Relaxed structures from a DFT study of gaseous Mg(CF3)Cl; name: chloro(trifluoromethyl)magnesium

They can include metastable forms and fragments. An ion may have rearranged or come apart. Learned potentials proposed many of the starting structures.

The neutral form of Mg(CF3)Cl (1 C, 1 Cl, 3 F and 1 Mg atoms, singlet), relaxed in ωB97X-D3(BJ):
6
pbc="F F F"
Mg -0.527 0.739 -0.971
F 0.616 0.27 1.707
C 0.316 -0.448 0.582
F -0.506 -1.456 1.006
F 1.485 -1.063 0.226
Cl -1.384 1.957 -2.55

The cation of Mg(CF3)Cl (1 C, 1 Cl, 3 F and 1 Mg atoms, charge +1, doublet), relaxed in ωB97X-D3(BJ):
6
pbc="F F F"
Mg -0.27 0.887 -1.349
F -0.02 0.239 1.892
C 0.202 -0.589 0.914
F -0.658 -1.561 0.835
F 1.441 -0.965 0.808
Cl -0.694 1.989 -3.101

The anion of Mg(CF3)Cl (1 C, 1 Cl, 3 F and 1 Mg atoms, charge -1, doublet), relaxed in ωB97X-D3(BJ):
6
pbc="F F F"
Mg 0.919 1.388 -0.014
F 0.865 -1.572 0.894
C 0.074 -0.658 0.21
F -0.183 -1.306 -0.991
F -1.138 -0.734 0.878
Cl -0.537 2.882 -0.977
